Relaxed structures from a DFT study of the reaction H2O* → OH* + H* on Si-terminated tetragonal MoSi2(112) precovered with 12.1 O per nm²

They can include metastable forms and reference structures, such as a clean host or a free molecule. Learned potentials proposed many of the starting structures, and made any amorphous part.

A slab (Mo24O15Si60), relaxed in rev-vdW-DF2 with the first 48 atoms held:
99
Lattice="12.8556 0 0 -3.222 9.6417 0 0 0 25" pbc="T T F"
Si 3.178 3.18 6
Si 9.606 3.18 6
Si -0.039 6.394 6
Si 6.389 6.394 6
Si 3.172 9.608 6
Si 9.6 9.608 6
Si 5.609 2.397 6.673
Si 12.036 2.397 6.673
Si 2.392 5.611 6.673
Si 8.82 5.611 6.673
Si -0.825 8.825 6.673
Si 5.603 8.825 6.673
Mo 1.581 1.583 7.321
Mo 8.009 1.583 7.321
Mo 4.793 4.797 7.321
Mo 11.22 4.797 7.321
Mo 1.576 8.011 7.321
Mo 8.004 8.011 7.321
Si 3.982 0.769 7.968
Si 10.41 0.769 7.968
Si 0.765 3.983 7.968
Si 7.193 3.983 7.968
Si 3.977 7.197 7.968
Si 10.404 7.197 7.968
Si 3.196 3.199 8.641
Si 9.624 3.199 8.641
Si -0.02 6.413 8.641
Si 6.407 6.413 8.641
Si 3.191 9.627 8.641
Si 9.619 9.627 8.641
Mo 5.597 2.385 9.289
Mo 12.024 2.385 9.289
Mo 2.38 5.599 9.289
Mo 8.808 5.599 9.289
Mo -0.836 8.813 9.289
Mo 5.591 8.813 9.289
Si 1.57 1.571 9.937
Si 7.997 1.571 9.937
Si 4.781 4.785 9.937
Si 11.209 4.785 9.937
Si 1.564 7.999 9.937
Si 7.992 7.999 9.937
Si 4 0.787 10.609
Si 10.428 0.787 10.609
Si 0.784 4.001 10.609
Si 7.212 4.001 10.609
Si 3.995 7.215 10.609
Si 10.423 7.215 10.609
Mo 3.194 3.194 11.243
Mo 9.62 3.195 11.224
Mo -0.018 6.407 11.188
Mo 6.397 6.401 11.213
Mo 3.173 9.629 11.191
Mo 9.617 9.636 11.194
Si 5.576 2.378 11.946
Si 2.373 5.642 12.001
Si 8.795 5.589 12.025
Si -0.797 8.771 11.985
Si 5.562 8.83 11.998
Si 12.043 2.374 12.117
Si 8.098 1.619 12.528
Si 1.64 1.656 12.527
Si -1.529 4.888 12.524
Si 1.649 8.122 12.53
Si 8.101 8.08 12.494
Si 4.87 4.857 12.553
Mo 10.415 0.755 13.13
Mo -2.395 7.195 13.108
Mo 3.976 7.238 13.112
Mo 3.943 0.818 13.214
Mo 7.191 3.939 13.213
Mo 0.835 4.018 13.202
Si 5.742 2.289 14.442
Si 2.93 3.765 14.433
Si 10.006 2.636 14.553
Si 6.854 5.925 14.597
Si -1.01 9.021 14.553
O 9.03 4 14.67
O 5.859 7.25 14.729
O -2.717 8.733 14.699
O 4.035 2.542 14.789
O 5.653 0.635 14.883
Si 9.601 5.659 14.94
O 0.735 5.855 14.853
Si 11.987 0.069 15.005
Si -0.217 2.678 14.952
Si 2.39 6.415 14.976
Si -0.809 6.562 15.044
Si 3.378 8.837 15.02
Si 6.258 8.956 15.02
O 11.177 3.118 15.616
O 3.112 4.984 15.553
O 8.152 6.212 15.585
O 0.082 1.264 15.745
O 4.801 9.346 15.747
O -0.428 8.024 15.766
O 10.913 5.746 15.987
O 2.545 7.733 16.001
O 7.62 8.999 16.022
